Relaxed surfaces of Pd9Si2 (Pnma)

Miller indices refer to the conventional cell with roughly a = 9.1 Å, b = 7.5 Å, c = 9.5 Å. A slab's termination, or an adsorbate's site, needn't be the most stable one. Unless it was free, the lattice is the bulk crystal's, which may come from another functional.

A (100) slab (36 Pd and 8 Si atoms), relaxed in r2SCAN:
44
Lattice="7.4644 0 0 0 9.4555 0 0 0 22.9306" pbc="T T F"
Si 1.866 7.722 7.508
Pd 0.388 5.881 7.6
Pd 3.344 5.881 7.6
Pd 1.866 0.612 7.812
Pd 4.146 8.569 8.127
Pd 7.051 8.569 8.127
Pd 0.508 3.016 8.245
Pd 3.224 3.016 8.245
Si 5.598 6.725 8.191
Pd 5.598 4.438 8.549
Pd 5.598 1.611 8.791
Pd 1.866 5.045 9.758
Pd 1.866 7.987 9.823
Pd 0.425 0.887 10.176
Pd 3.308 0.887 10.176
Pd 4.211 6.417 10.17
Pd 6.986 6.417 10.17
Si 1.866 2.747 10.274
Pd 5.598 8.783 10.536
Pd 4.157 3.57 10.778
Pd 7.04 3.57 10.778
Si 5.598 1.665 11.171
Si 1.866 6.393 11.76
Pd 0.425 8.297 12.152
Pd 3.307 8.297 12.152
Pd 1.866 4.055 12.394
Si 5.598 7.475 12.656
Pd 0.479 1.689 12.761
Pd 3.254 1.689 12.761
Pd 4.157 5.615 12.755
Pd 7.04 5.615 12.755
Pd 5.598 3.259 13.108
Pd 5.598 0.317 13.173
Pd 1.866 6.338 14.14
Pd 1.866 9.166 14.381
Si 1.866 1.997 14.74
Pd 4.24 7.744 14.685
Pd 6.957 7.744 14.685
Pd 0.413 3.841 14.803
Pd 3.319 3.841 14.803
Pd 5.598 5.34 15.118
Pd 4.12 1.154 15.331
Pd 7.076 1.154 15.331
Si 5.598 2.994 15.423

A (100) slab with O added as an adsorbate (1 O, 36 Pd and 8 Si atoms), relaxed in r2SCAN with the first 22 atoms held:
45
Lattice="7.4644 0 0 0 9.4555 0 0 0 22.9306" pbc="T T F"
Pd 0.388 5.881 6.35
Pd 3.344 5.881 6.35
Si 1.866 7.722 6.258
Pd 1.866 0.612 6.562
Si 5.598 6.725 6.941
Pd 4.146 8.569 6.877
Pd 7.051 8.569 6.877
Pd 0.508 3.016 6.995
Pd 3.224 3.016 6.995
Pd 5.598 4.438 7.299
Pd 5.598 1.611 7.541
Pd 1.866 5.045 8.508
Pd 1.866 7.987 8.573
Pd 0.425 0.887 8.926
Pd 3.308 0.887 8.926
Pd 4.211 6.417 8.92
Pd 6.986 6.417 8.92
Si 1.866 2.747 9.024
Pd 5.598 8.783 9.286
Pd 4.157 3.57 9.528
Pd 7.04 3.57 9.528
Si 5.598 1.665 9.921
Si 1.866 6.399 10.497
Pd 0.412 8.299 10.886
Pd 3.32 8.299 10.886
Pd 1.866 4.071 11.134
Si 5.599 7.503 11.424
Pd 0.469 1.705 11.493
Pd 3.264 1.705 11.493
Pd 4.165 5.626 11.503
Pd 7.032 5.626 11.503
Pd 5.599 3.242 11.912
Pd 5.599 0.359 11.966
Pd 1.867 6.378 12.865
Pd 1.867 9.178 13.068
Si 1.867 2.041 13.43
Pd 4.226 7.799 13.429
Pd 6.972 7.8 13.429
Pd 0.408 3.893 13.548
Pd 3.326 3.893 13.548
Pd 5.599 5.495 13.889
Pd 3.93 1.126 14.125
Pd 7.268 1.126 14.125
Si 5.599 3.257 14.259
O 5.599 2.004 15.27

A (100) slab with O added as an adsorbate (1 O, 36 Pd and 8 Si atoms), relaxed in r2SCAN with the first 22 atoms held:
45
Lattice="7.4644 0 0 0 9.4555 0 0 0 22.9306" pbc="T T F"
Pd 0.388 5.881 6.35
Pd 3.344 5.881 6.35
Si 1.866 7.722 6.258
Pd 1.866 0.612 6.562
Si 5.598 6.725 6.941
Pd 4.146 8.569 6.877
Pd 7.051 8.569 6.877
Pd 0.508 3.016 6.995
Pd 3.224 3.016 6.995
Pd 5.598 4.438 7.299
Pd 5.598 1.611 7.541
Pd 1.866 5.045 8.508
Pd 1.866 7.987 8.573
Pd 0.425 0.887 8.926
Pd 3.308 0.887 8.926
Pd 4.211 6.417 8.92
Pd 6.986 6.417 8.92
Si 1.866 2.747 9.024
Pd 5.598 8.783 9.286
Pd 4.157 3.57 9.528
Pd 7.04 3.57 9.528
Si 5.598 1.665 9.921
Si 1.866 6.399 10.495
Pd 0.423 8.298 10.889
Pd 3.309 8.298 10.889
Pd 1.866 4.077 11.122
Si 5.598 7.461 11.38
Pd 0.475 1.71 11.494
Pd 3.257 1.71 11.494
Pd 4.172 5.6 11.518
Pd 7.024 5.6 11.518
Pd 5.598 0.313 11.902
Pd 5.598 3.246 11.944
Pd 1.866 6.355 12.866
Pd 1.866 9.167 13.117
Si 1.866 2.015 13.446
Pd 4.232 7.767 13.406
Pd 6.964 7.767 13.406
Pd 0.415 3.833 13.531
Pd 3.318 3.833 13.531
Pd 4.1 1.092 14.041
Pd 7.096 1.092 14.041
Pd 5.598 5.514 13.954
Si 5.598 2.861 14.297
O 5.598 4.02 15.403

A (100) slab with O2H added as an adsorbate (1 H, 2 O, 36 Pd and 8 Si atoms), relaxed in r2SCAN with the first 22 atoms held:
47
Lattice="7.4644 0 0 0 9.4555 0 0 0 22.9306" pbc="T T F"
Pd 0.388 5.881 6.35
Pd 3.344 5.881 6.35
Si 1.866 7.722 6.258
Pd 1.866 0.612 6.562
Si 5.598 6.725 6.941
Pd 4.146 8.569 6.877
Pd 7.051 8.569 6.877
Pd 0.508 3.016 6.995
Pd 3.224 3.016 6.995
Pd 5.598 4.438 7.299
Pd 5.598 1.611 7.541
Pd 1.866 5.045 8.508
Pd 1.866 7.987 8.573
Pd 0.425 0.887 8.926
Pd 3.308 0.887 8.926
Pd 4.211 6.417 8.92
Pd 6.986 6.417 8.92
Si 1.866 2.747 9.024
Pd 5.598 8.783 9.286
Pd 4.157 3.57 9.528
Pd 7.04 3.57 9.528
Si 5.598 1.665 9.921
Si 1.866 6.399 10.495
Pd 0.426 8.297 10.906
Pd 3.307 8.297 10.905
Pd 1.865 4.072 11.126
Si 5.599 7.468 11.407
Pd 0.484 1.701 11.488
Pd 3.246 1.7 11.487
Pd 4.169 5.604 11.498
Pd 7.027 5.603 11.499
Pd 5.598 0.311 11.898
Pd 5.598 3.211 11.942
Pd 1.866 6.365 12.868
Pd 1.867 9.193 13.138
Pd 4.239 7.773 13.436
Pd 6.958 7.771 13.437
Si 1.865 2.027 13.456
Pd 0.421 3.867 13.547
Pd 3.307 3.867 13.538
Pd 5.594 5.375 13.825
Pd 4.144 1.192 14.01
Pd 7.054 1.188 14.012
Si 5.604 3.062 14.411
O 5.582 3.2 16.106
O 5.578 4.635 16.453
H 4.687 4.709 16.827

A (100) slab with O2H added as an adsorbate (1 H, 2 O, 36 Pd and 8 Si atoms), relaxed in r2SCAN with the first 22 atoms held:
47
Lattice="7.4644 0 0 0 9.4555 0 0 0 22.9306" pbc="T T F"
Pd 0.388 5.881 6.35
Pd 3.344 5.881 6.35
Si 1.866 7.722 6.258
Pd 1.866 0.612 6.562
Si 5.598 6.725 6.941
Pd 4.146 8.569 6.877
Pd 7.051 8.569 6.877
Pd 0.508 3.016 6.995
Pd 3.224 3.016 6.995
Pd 5.598 4.438 7.299
Pd 5.598 1.611 7.541
Pd 1.866 5.045 8.508
Pd 1.866 7.987 8.573
Pd 0.425 0.887 8.926
Pd 3.308 0.887 8.926
Pd 4.211 6.417 8.92
Pd 6.986 6.417 8.92
Si 1.866 2.747 9.024
Pd 5.598 8.783 9.286
Pd 4.157 3.57 9.528
Pd 7.04 3.57 9.528
Si 5.598 1.665 9.921
Si 1.872 6.381 10.522
Pd 0.425 8.28 10.9
Pd 3.32 8.284 10.901
Pd 1.875 4.035 11.131
Si 5.608 7.46 11.343
Pd 0.474 1.672 11.515
Pd 3.271 1.669 11.528
Pd 4.157 5.619 11.52
Pd 7.035 5.598 11.499
Pd 5.6 0.303 11.928
Pd 5.601 3.239 11.853
Pd 1.85 6.266 12.903
Pd 1.859 9.136 13.104
Pd 4.21 7.645 13.442
Pd 6.945 7.679 13.42
Si 1.862 1.962 13.481
Pd 0.418 3.814 13.529
Pd 3.332 3.783 13.53
Pd 5.606 5.295 13.904
Pd 7.113 1.173 14.116
Pd 4.104 1.149 14.158
Si 5.598 2.986 14.168
O 4.605 8.752 15.228
O 6.071 8.677 15.468
H 6.103 8.099 16.246

A (001) slab (36 Pd and 8 Si atoms), relaxed in r2SCAN:
44
Lattice="7.4644 0 0 0 9.0727 0 0 0 23.1561" pbc="T T F"
Pd 5.598 8.291 7.243
Pd 1.866 3.07 7.625
Pd 0.353 5.509 7.778
Pd 3.379 5.509 7.778
Pd 4.197 1.574 8.07
Pd 7 1.574 8.07
Pd 5.598 4.016 8.398
Si 5.598 6.453 8.571
Pd 0.502 8.114 8.583
Pd 3.23 8.114 8.583
Si 1.866 1.012 8.724
Si 1.866 5.722 9.537
Si 5.598 2.066 9.915
Pd 0.471 3.607 9.889
Pd 3.261 3.607 9.889
Pd 5.598 8.623 10.029
Pd 4.169 6.199 10.462
Pd 7.028 6.199 10.462
Pd 0.467 1.01 10.677
Pd 3.266 1.01 10.677
Pd 1.866 7.708 10.96
Pd 5.598 4.003 11.324
Pd 1.866 5.07 11.832
Pd 5.598 1.365 12.196
Pd 4.199 8.063 12.479
Pd 6.998 8.063 12.479
Pd 0.437 2.873 12.694
Pd 3.295 2.873 12.694
Pd 1.866 0.45 13.127
Si 1.866 7.007 13.241
Pd 4.204 5.466 13.267
Pd 6.993 5.466 13.267
Si 5.598 3.351 13.619
Si 5.598 8.061 14.432
Pd 4.234 0.959 14.573
Pd 6.963 0.959 14.573
Si 1.866 2.619 14.585
Pd 1.866 5.056 14.758
Pd 0.465 7.499 15.086
Pd 3.268 7.499 15.086
Pd 4.085 3.564 15.378
Pd 7.111 3.564 15.378
Pd 5.598 6.003 15.531
Pd 1.866 0.782 15.913

A (001) slab with O added as an adsorbate (1 O, 36 Pd and 8 Si atoms), relaxed in r2SCAN with the first 22 atoms held:
45
Lattice="7.4644 0 0 0 9.0727 0 0 0 23.1561" pbc="T T F"
Pd 5.598 8.291 5.993
Pd 1.866 3.07 6.375
Pd 0.353 5.509 6.528
Pd 3.379 5.509 6.528
Pd 4.197 1.574 6.82
Pd 7 1.574 6.82
Pd 5.598 4.016 7.148
Si 5.598 6.453 7.321
Pd 0.502 8.114 7.333
Pd 3.23 8.114 7.333
Si 1.866 1.012 7.474
Si 1.866 5.722 8.287
Pd 0.471 3.607 8.639
Pd 3.261 3.607 8.639
Si 5.598 2.066 8.665
Pd 5.598 8.623 8.779
Pd 4.169 6.199 9.212
Pd 7.028 6.199 9.212
Pd 0.467 1.01 9.427
Pd 3.266 1.01 9.427
Pd 1.866 7.708 9.71
Pd 5.598 4.003 10.074
Pd 1.866 5.064 10.574
Pd 5.598 1.382 10.961
Pd 4.204 8.078 11.213
Pd 6.992 8.078 11.213
Pd 0.457 2.895 11.498
Pd 3.275 2.895 11.498
Pd 1.866 0.418 11.882
Pd 4.218 5.47 12.001
Pd 6.979 5.47 12.001
Si 1.866 7.038 11.974
Si 5.598 3.336 12.393
Si 5.598 8.147 13.159
Pd 4.218 1.043 13.366
Pd 6.979 1.043 13.366
Si 1.866 2.337 13.36
Pd 1.866 5.212 13.413
Pd 0.428 7.548 13.812
Pd 3.304 7.548 13.812
Pd 4.181 3.687 14.177
Pd 7.015 3.687 14.177
Pd 5.598 6.106 14.261
O 1.866 3.351 14.652
Pd 1.866 0.558 14.799

A (001) slab with O added as an adsorbate (1 O, 36 Pd and 8 Si atoms), relaxed in r2SCAN with the first 22 atoms held:
45
Lattice="7.4644 0 0 0 9.0727 0 0 0 23.1561" pbc="T T F"
Pd 5.598 8.291 5.993
Pd 1.866 3.07 6.375
Pd 0.353 5.509 6.528
Pd 3.379 5.509 6.528
Pd 4.197 1.574 6.82
Pd 7 1.574 6.82
Pd 5.598 4.016 7.148
Si 5.598 6.453 7.321
Pd 0.502 8.114 7.333
Pd 3.23 8.114 7.333
Si 1.866 1.012 7.474
Si 1.866 5.722 8.287
Pd 0.471 3.607 8.639
Pd 3.261 3.607 8.639
Si 5.598 2.066 8.665
Pd 5.598 8.623 8.779
Pd 4.169 6.199 9.212
Pd 7.028 6.199 9.212
Pd 0.467 1.01 9.427
Pd 3.266 1.01 9.427
Pd 1.866 7.708 9.71
Pd 5.598 4.003 10.074
Pd 1.858 5.085 10.579
Pd 5.601 1.378 10.941
Pd 4.218 8.05 11.249
Pd 6.973 8.041 11.303
Pd 0.448 2.902 11.412
Pd 3.298 2.891 11.442
Pd 1.875 0.462 11.834
Pd 4.217 5.437 11.984
Pd 7.004 5.434 12.049
Si 2.049 7.007 11.982
Si 5.632 3.374 12.396
Pd 7.015 0.983 13.235
Pd 4.22 0.913 13.259
Si 1.85 2.537 13.314
Si 5.628 8.156 13.335
Pd 1.922 4.935 13.451
Pd 0.662 7.407 13.785
Pd 3.386 7.369 13.877
Pd 4.083 3.412 14.146
Pd 7.177 3.476 14.165
Pd 5.524 5.625 14.344
Pd 1.911 0.7 14.642
O 6.124 7.584 14.792

A (001) slab with O2H added as an adsorbate (1 H, 2 O, 36 Pd and 8 Si atoms), relaxed in r2SCAN with the first 22 atoms held:
47
Lattice="7.4644 0 0 0 9.0727 0 0 0 23.1561" pbc="T T F"
Pd 5.598 8.291 5.993
Pd 1.866 3.07 6.375
Pd 0.353 5.509 6.528
Pd 3.379 5.509 6.528
Pd 4.197 1.574 6.82
Pd 7 1.574 6.82
Pd 5.598 4.016 7.148
Si 5.598 6.453 7.321
Pd 0.502 8.114 7.333
Pd 3.23 8.114 7.333
Si 1.866 1.012 7.474
Si 1.866 5.722 8.287
Pd 0.471 3.607 8.639
Pd 3.261 3.607 8.639
Si 5.598 2.066 8.665
Pd 5.598 8.623 8.779
Pd 4.169 6.199 9.212
Pd 7.028 6.199 9.212
Pd 0.467 1.01 9.427
Pd 3.266 1.01 9.427
Pd 1.866 7.708 9.71
Pd 5.598 4.003 10.074
Pd 1.871 5.072 10.592
Pd 5.596 1.365 10.948
Pd 4.196 8.046 11.221
Pd 7.006 8.062 11.214
Pd 0.416 2.884 11.465
Pd 3.302 2.879 11.47
Pd 1.873 0.451 11.873
Pd 6.988 5.482 12.027
Si 1.896 7.016 11.983
Pd 4.224 5.456 12.061
Si 5.59 3.364 12.363
Si 5.617 7.992 13.157
Pd 4.258 0.888 13.312
Pd 6.97 0.922 13.316
Si 1.842 2.612 13.331
Pd 1.868 5.07 13.489
Pd 0.51 7.504 13.827
Pd 3.281 7.464 13.854
Pd 4.019 3.469 14.141
Pd 7.14 3.525 14.14
Pd 5.643 6.04 14.364
Pd 1.894 0.77 14.65
O 6.223 4.511 15.863
O 4.993 3.772 16.24
H 5.369 2.957 16.603

A (001) slab with O2H added as an adsorbate (1 H, 2 O, 36 Pd and 8 Si atoms), relaxed in r2SCAN with the first 22 atoms held:
47
Lattice="7.4644 0 0 0 9.0727 0 0 0 23.1561" pbc="T T F"
Pd 5.598 8.291 5.993
Pd 1.866 3.07 6.375
Pd 0.353 5.509 6.528
Pd 3.379 5.509 6.528
Pd 4.197 1.574 6.82
Pd 7 1.574 6.82
Pd 5.598 4.016 7.148
Si 5.598 6.453 7.321
Pd 0.502 8.114 7.333
Pd 3.23 8.114 7.333
Si 1.866 1.012 7.474
Si 1.866 5.722 8.287
Pd 0.471 3.607 8.639
Pd 3.261 3.607 8.639
Si 5.598 2.066 8.665
Pd 5.598 8.623 8.779
Pd 4.169 6.199 9.212
Pd 7.028 6.199 9.212
Pd 0.467 1.01 9.427
Pd 3.266 1.01 9.427
Pd 1.866 7.708 9.71
Pd 5.598 4.003 10.074
Pd 1.869 5.078 10.599
Pd 5.599 1.362 10.944
Pd 4.192 8.044 11.217
Pd 7.007 8.046 11.215
Pd 0.423 2.884 11.45
Pd 3.311 2.883 11.451
Pd 1.867 0.455 11.866
Si 1.88 7.019 11.987
Pd 4.222 5.458 12.081
Pd 6.981 5.459 12.075
Si 5.6 3.368 12.365
Si 5.603 8.038 13.147
Pd 4.239 0.915 13.299
Pd 6.963 0.919 13.301
Si 1.866 2.638 13.315
Pd 1.868 5.087 13.513
Pd 0.498 7.512 13.838
Pd 3.252 7.506 13.849
Pd 4.022 3.468 14.16
Pd 7.177 3.473 14.16
Pd 5.61 6.143 14.392
Pd 1.871 0.805 14.649
O 5.597 4.256 15.542
O 5.598 4.228 17.004
H 5.605 3.275 17.167

A (001) slab with O2H added as an adsorbate (1 H, 2 O, 36 Pd and 8 Si atoms), relaxed in r2SCAN with the first 22 atoms held:
47
Lattice="7.4644 0 0 0 9.0727 0 0 0 23.1561" pbc="T T F"
Pd 5.598 8.291 5.993
Pd 1.866 3.07 6.375
Pd 0.353 5.509 6.528
Pd 3.379 5.509 6.528
Pd 4.197 1.574 6.82
Pd 7 1.574 6.82
Pd 5.598 4.016 7.148
Si 5.598 6.453 7.321
Pd 0.502 8.114 7.333
Pd 3.23 8.114 7.333
Si 1.866 1.012 7.474
Si 1.866 5.722 8.287
Pd 0.471 3.607 8.639
Pd 3.261 3.607 8.639
Si 5.598 2.066 8.665
Pd 5.598 8.623 8.779
Pd 4.169 6.199 9.212
Pd 7.028 6.199 9.212
Pd 0.467 1.01 9.427
Pd 3.266 1.01 9.427
Pd 1.866 7.708 9.71
Pd 5.598 4.003 10.074
Pd 1.862 5.077 10.584
Pd 5.598 1.367 10.947
Pd 4.203 8.059 11.212
Pd 7.015 8.068 11.251
Pd 0.43 2.88 11.461
Pd 3.298 2.884 11.452
Pd 1.875 0.458 11.872
Pd 4.221 5.473 12.015
Pd 6.975 5.467 12.018
Si 1.776 7.032 11.986
Si 5.623 3.334 12.384
Si 5.584 8.049 13.169
Pd 4.233 0.938 13.312
Pd 6.968 0.969 13.332
Si 1.848 2.581 13.343
Pd 1.894 5.018 13.426
Pd 3.239 7.478 13.792
Pd 0.415 7.45 13.899
Pd 4.082 3.534 14.12
Pd 7.137 3.579 14.184
Pd 5.496 6.001 14.325
Pd 1.873 0.737 14.662
O 6.786 5.081 15.772
O 0.464 6.007 15.948
H 0.176 6.473 16.747

A (100) slab (36 Pd and 8 Si atoms), relaxed in RPBE:
44
Lattice="7.5892 0 0 0 9.611 0 0 0 23.0944" pbc="T T F"
Si 1.897 6.571 7.538
Pd 0.386 8.422 7.585
Pd 3.408 8.422 7.585
Pd 1.897 4.199 7.812
Pd 4.219 5.708 8.155
Pd 7.165 5.708 8.155
Si 5.692 7.574 8.233
Pd 0.517 1.745 8.26
Pd 3.277 1.745 8.26
Pd 5.692 0.284 8.566
Pd 5.692 3.159 8.861
Pd 1.897 9.289 9.789
Pd 1.897 6.3 9.881
Pd 0.442 3.901 10.239
Pd 3.352 3.901 10.239
Pd 4.279 7.895 10.223
Pd 7.105 7.895 10.223
Si 1.897 2.007 10.316
Pd 5.692 5.487 10.626
Pd 4.227 1.192 10.839
Pd 7.157 1.192 10.839
Si 5.692 3.12 11.272
Si 1.897 7.925 11.822
Pd 0.432 5.997 12.255
Pd 3.362 5.997 12.255
Pd 1.897 0.681 12.469
Si 5.692 6.812 12.779
Pd 0.484 3.09 12.872
Pd 3.31 3.09 12.872
Pd 4.237 8.706 12.855
Pd 7.147 8.706 12.855
Pd 5.692 1.495 13.213
Pd 5.692 4.484 13.306
Pd 1.897 7.965 14.233
Pd 1.897 5.089 14.529
Pd 4.312 6.55 14.834
Pd 7.072 6.55 14.834
Pd 0.424 0.902 14.94
Pd 3.371 0.902 14.94
Si 1.897 2.768 14.861
Pd 5.692 9.004 15.283
Pd 4.181 3.616 15.509
Pd 7.203 3.616 15.509
Si 5.692 1.766 15.557

A (100) slab with H added as an adsorbate (1 H, 36 Pd and 8 Si atoms), relaxed in RPBE with the first 26 atoms held:
45
Lattice="7.5892 0 0 0 9.611 0 0 0 23.0944" pbc="T T F"
Si 1.897 6.571 6.288
Pd 0.386 8.422 6.335
Pd 3.408 8.422 6.335
Pd 1.897 4.199 6.562
Pd 4.219 5.708 6.905
Pd 7.165 5.708 6.905
Pd 0.517 1.745 7.01
Pd 3.277 1.745 7.01
Si 5.692 7.574 6.983
Pd 5.692 0.284 7.316
Pd 5.692 3.159 7.611
Pd 1.897 9.289 8.539
Pd 1.897 6.3 8.631
Pd 0.442 3.901 8.989
Pd 3.352 3.901 8.989
Pd 4.279 7.895 8.973
Pd 7.105 7.895 8.973
Si 1.897 2.007 9.066
Pd 5.692 5.487 9.376
Pd 4.227 1.192 9.589
Pd 7.157 1.192 9.589
Si 5.692 3.12 10.022
Si 1.897 7.925 10.572
Pd 0.432 5.997 11.005
Pd 3.362 5.997 11.005
Pd 1.897 0.681 11.219
Si 5.692 6.812 11.509
Pd 0.485 3.087 11.617
Pd 3.31 3.087 11.617
Pd 4.242 8.707 11.601
Pd 7.142 8.707 11.601
Pd 5.692 1.495 11.969
Pd 5.692 4.484 12.052
Pd 1.897 7.969 12.976
Pd 1.897 5.1 13.258
Si 1.897 2.779 13.61
Pd 4.305 6.535 13.597
Pd 7.079 6.535 13.597
Pd 0.421 0.918 13.684
Pd 3.373 0.918 13.684
Pd 5.692 9.015 14.074
Si 5.692 1.78 14.31
Pd 4.174 3.623 14.265
Pd 7.21 3.623 14.265
H 5.692 7.078 14.578

A (100) slab with H added as an adsorbate (1 H, 36 Pd and 8 Si atoms), relaxed in RPBE with the first 26 atoms held:
45
Lattice="7.5892 0 0 0 9.611 0 0 0 23.0944" pbc="T T F"
Si 1.897 6.571 6.288
Pd 0.386 8.422 6.335
Pd 3.408 8.422 6.335
Pd 1.897 4.199 6.562
Pd 4.219 5.708 6.905
Pd 7.165 5.708 6.905
Pd 0.517 1.745 7.01
Pd 3.277 1.745 7.01
Si 5.692 7.574 6.983
Pd 5.692 0.284 7.316
Pd 5.692 3.159 7.611
Pd 1.897 9.289 8.539
Pd 1.897 6.3 8.631
Pd 0.442 3.901 8.989
Pd 3.352 3.901 8.989
Pd 4.279 7.895 8.973
Pd 7.105 7.895 8.973
Si 1.897 2.007 9.066
Pd 5.692 5.487 9.376
Pd 4.227 1.192 9.589
Pd 7.157 1.192 9.589
Si 5.692 3.12 10.022
Si 1.897 7.925 10.572
Pd 0.432 5.997 11.005
Pd 3.362 5.997 11.005
Pd 1.897 0.681 11.219
Si 5.692 6.813 11.522
Pd 0.476 3.077 11.628
Pd 3.304 3.089 11.631
Pd 4.231 8.709 11.604
Pd 7.141 8.702 11.604
Pd 5.69 1.49 11.958
Pd 5.693 4.485 12.058
Pd 1.914 8.004 13.041
Pd 1.906 5.095 13.26
Si 1.897 2.773 13.629
Pd 4.335 6.55 13.572
Pd 7.061 6.543 13.643
Pd 0.417 0.916 13.687
Pd 3.377 0.919 13.69
Pd 5.688 9.017 14.047
H 1.241 6.629 14.059
Si 5.694 1.786 14.298
Pd 4.181 3.63 14.276
Pd 7.214 3.624 14.283

A (100) slab with H added as an adsorbate (1 H, 36 Pd and 8 Si atoms), relaxed in RPBE with the first 26 atoms held:
45
Lattice="7.5892 0 0 0 9.611 0 0 0 23.0944" pbc="T T F"
Si 1.897 6.571 6.288
Pd 0.386 8.422 6.335
Pd 3.408 8.422 6.335
Pd 1.897 4.199 6.562
Pd 4.219 5.708 6.905
Pd 7.165 5.708 6.905
Pd 0.517 1.745 7.01
Pd 3.277 1.745 7.01
Si 5.692 7.574 6.983
Pd 5.692 0.284 7.316
Pd 5.692 3.159 7.611
Pd 1.897 9.289 8.539
Pd 1.897 6.3 8.631
Pd 0.442 3.901 8.989
Pd 3.352 3.901 8.989
Pd 4.279 7.895 8.973
Pd 7.105 7.895 8.973
Si 1.897 2.007 9.066
Pd 5.692 5.487 9.376
Pd 4.227 1.192 9.589
Pd 7.157 1.192 9.589
Si 5.692 3.12 10.022
Si 1.897 7.925 10.572
Pd 0.432 5.997 11.005
Pd 3.362 5.997 11.005
Pd 1.897 0.681 11.219
Si 5.689 6.82 11.501
Pd 0.505 3.087 11.619
Pd 3.322 3.082 11.615
Pd 4.248 8.713 11.605
Pd 7.156 8.699 11.625
Pd 5.703 1.499 11.967
Pd 5.704 4.482 12.035
Pd 1.916 7.97 12.987
Pd 1.906 5.087 13.26
Si 1.925 2.782 13.61
Pd 4.335 6.543 13.581
Pd 7.08 6.546 13.607
Pd 0.419 0.948 13.696
Pd 3.384 0.91 13.686
Pd 5.702 9.007 14.059
Si 5.687 1.747 14.318
Pd 4.2 3.622 14.262
Pd 7.17 3.637 14.272
H 6.29 5.222 14.441

A (100) slab with H added as an adsorbate (1 H, 36 Pd and 8 Si atoms), relaxed in RPBE with the first 26 atoms held:
45
Lattice="7.5892 0 0 0 9.611 0 0 0 23.0944" pbc="T T F"
Si 1.897 6.571 6.288
Pd 0.386 8.422 6.335
Pd 3.408 8.422 6.335
Pd 1.897 4.199 6.562
Pd 4.219 5.708 6.905
Pd 7.165 5.708 6.905
Pd 0.517 1.745 7.01
Pd 3.277 1.745 7.01
Si 5.692 7.574 6.983
Pd 5.692 0.284 7.316
Pd 5.692 3.159 7.611
Pd 1.897 9.289 8.539
Pd 1.897 6.3 8.631
Pd 0.442 3.901 8.989
Pd 3.352 3.901 8.989
Pd 4.279 7.895 8.973
Pd 7.105 7.895 8.973
Si 1.897 2.007 9.066
Pd 5.692 5.487 9.376
Pd 4.227 1.192 9.589
Pd 7.157 1.192 9.589
Si 5.692 3.12 10.022
Si 1.897 7.925 10.572
Pd 0.432 5.997 11.005
Pd 3.362 5.997 11.005
Pd 1.897 0.681 11.219
Si 5.692 6.826 11.522
Pd 0.487 3.082 11.599
Pd 3.308 3.082 11.599
Pd 4.242 8.726 11.596
Pd 7.141 8.726 11.596
Pd 5.692 4.499 12.026
Pd 5.692 1.557 12.068
Pd 1.897 7.941 12.978
Pd 1.897 5.063 13.29
Si 1.897 2.73 13.571
Pd 4.311 6.526 13.583
Pd 7.073 6.526 13.583
Pd 0.436 0.858 13.709
Pd 3.359 0.858 13.709
Pd 5.692 8.948 13.968
Pd 4.21 3.562 14.168
Pd 7.174 3.562 14.168
Si 5.692 1.666 14.569
H 5.692 1.566 16.092

A (001) slab (36 Pd and 8 Si atoms), relaxed in RPBE:
44
Lattice="7.5892 0 0 0 9.2321 0 0 0 23.3067" pbc="T T F"
Pd 1.897 5.444 7.224
Pd 5.692 1.513 7.618
Pd 4.158 8.229 7.79
Pd 7.226 8.229 7.79
Pd 0.476 3.016 8.097
Pd 3.319 3.016 8.097
Pd 1.897 0.515 8.434
Pd 4.308 5.579 8.607
Pd 7.076 5.579 8.607
Si 1.897 7.28 8.604
Si 5.692 3.575 8.774
Si 5.692 8.033 9.583
Pd 4.279 0.948 9.928
Pd 7.105 0.948 9.928
Si 1.897 2.507 9.967
Pd 1.897 5.063 10.061
Pd 0.444 7.54 10.51
Pd 3.351 7.54 10.51
Pd 4.271 3.588 10.744
Pd 7.113 3.588 10.744
Pd 5.692 6.013 11.026
Pd 1.897 0.546 11.397
Pd 5.692 8.686 11.91
Pd 1.897 3.22 12.281
Pd 0.476 5.644 12.562
Pd 3.318 5.644 12.562
Pd 4.238 1.692 12.797
Pd 7.145 1.692 12.797
Pd 5.692 4.169 13.246
Si 5.692 6.725 13.34
Pd 0.484 8.285 13.379
Pd 3.31 8.285 13.379
Si 1.897 1.199 13.724
Si 1.897 5.657 14.533
Si 5.692 1.953 14.703
Pd 0.514 3.653 14.7
Pd 3.281 3.653 14.7
Pd 5.692 8.717 14.873
Pd 4.271 6.217 15.21
Pd 7.113 6.217 15.21
Pd 0.364 1.003 15.516
Pd 3.431 1.003 15.516
Pd 1.897 7.719 15.688
Pd 5.692 3.788 16.082

A (001) slab with H added as an adsorbate (1 H, 36 Pd and 8 Si atoms), relaxed in RPBE with the first 26 atoms held:
45
Lattice="7.5892 0 0 0 9.2321 0 0 0 23.3067" pbc="T T F"
Pd 1.897 5.444 5.974
Pd 5.692 1.513 6.368
Pd 4.158 8.229 6.54
Pd 7.226 8.229 6.54
Pd 0.476 3.016 6.847
Pd 3.319 3.016 6.847
Pd 1.897 0.515 7.184
Pd 4.308 5.579 7.357
Pd 7.076 5.579 7.357
Si 1.897 7.28 7.354
Si 5.692 3.575 7.524
Si 5.692 8.033 8.333
Pd 4.279 0.948 8.678
Pd 7.105 0.948 8.678
Si 1.897 2.507 8.717
Pd 1.897 5.063 8.811
Pd 0.444 7.54 9.26
Pd 3.351 7.54 9.26
Pd 4.271 3.588 9.494
Pd 7.113 3.588 9.494
Pd 5.692 6.013 9.776
Pd 1.897 0.546 10.147
Pd 5.692 8.686 10.66
Pd 1.897 3.22 11.031
Pd 0.476 5.644 11.312
Pd 3.318 5.644 11.312
Pd 4.237 1.693 11.586
Pd 7.147 1.693 11.586
Pd 5.692 4.181 12.002
Si 5.692 6.729 12.084
Pd 0.492 8.277 12.125
Pd 3.303 8.277 12.125
Si 1.897 1.218 12.448
Si 1.897 5.678 13.281
Si 5.692 1.987 13.487
Pd 0.513 3.671 13.468
Pd 3.282 3.671 13.468
Pd 5.692 8.76 13.599
Pd 4.275 6.246 13.961
Pd 7.109 6.246 13.961
Pd 0.431 0.994 14.296
Pd 3.364 0.994 14.296
Pd 1.897 7.726 14.489
Pd 5.692 3.828 14.856
H 1.897 0.358 15.225
